BaSrCdSb2 (Cm)

BaSrCdSb2 was built from Ba2CdSb2 (Cmc21; itself a constructed crystal) by replacing 50% of the Ba by Sr in an ordered pattern.

Our DFT code relaxed the cell in HSE06, with our DFT code's soft PAW datasets, plane waves to 420 eV, Gaussian smearing of 0.02 eV, and energies, forces and stresses corrected to twice the k-points along each axis by r2SCAN's change. A copy was also relaxed with r2SCAN (our DFT code) and the hybrid B3LYP+SOC (our DFT code).

Computing times, on virtual CPUs of a shared AMD EPYC server
Method | k-points | One run
HSE06 (our DFT code) | 3×2×3 | 97 s on 2 CPUs
r2SCAN (our DFT code) | 5×3×5 | 2 min on 1 CPU
SCAN (VASP) | 5×3×5 | not given
rMGGAC (VASP) | 5×3×5 | not given
B3LYP+SOC (our DFT code) | 3×2×3 | 3 min on 8 CPUs
One run is the wall time to compute the 10-atom cell from scratch, at fixed geometry with those k-points, plus any analysis of its bands, orbitals and charges, which differs between methods. Semilocal runs correct the energies, forces and stresses of HSE06 (our DFT code) and B3LYP+SOC (our DFT code) for a coarse k-mesh, and a single run's time leaves them out.

B3LYP is a global hybrid with parameters that were fitted to molecules. The HSE06 k-mesh is coarse, which can put its gap about 0.05 eV off.

The crystal is monoclinic (Cm). Its primitive cell in extended XYZ format, in Å:
10
Lattice="4.8407 0 0 0 -0.0653 8.2578 2.4203 -9.0791 0.0706" pbc="T T T"
Cd 2.42 -1.694 5.378
Cd 4.841 -7.389 1.359
Sb 2.42 -6 2.131
Sb 4.841 -3.14 6.012
Sb 2.42 -1.204 2.435
Sb 4.841 -7.971 6.555
Sr 2.42 -8.596 4.188
Sr 4.841 -3.718 2.793
Ba 4.841 -0.644 8.252
Ba 2.42 -5.401 6.921

Band gap (eV): HSE06 gives 1.14, r2SCAN gives 0.90, B3LYP+SOC gives 1.22
Formation energy (eV/atom): HSE06 gives −1.006, r2SCAN gives −1.054
Volume per atom (Å³): HSE06 gives 36.29, r2SCAN gives 36.38, B3LYP+SOC gives 38.13
Harmonic-mean electron mass (m_e): r2SCAN gives 0.173
Harmonic-mean hole mass (m_e): r2SCAN gives 0.27

rMGGAC in the program VASP disagrees on the harmonic-mean electron mass, giving 0.333 m_e. PBEsol+D3(BJ) in the program VASP disagrees on the band gap, giving 0.41 eV.

At 0 K, HSE06 finds no imaginary vibration at the zone centre. Its HSE06 energy of mixing from Ba2CdSb2 and Sr2CdSb2 in the Cmc21 structure is +5 meV/atom.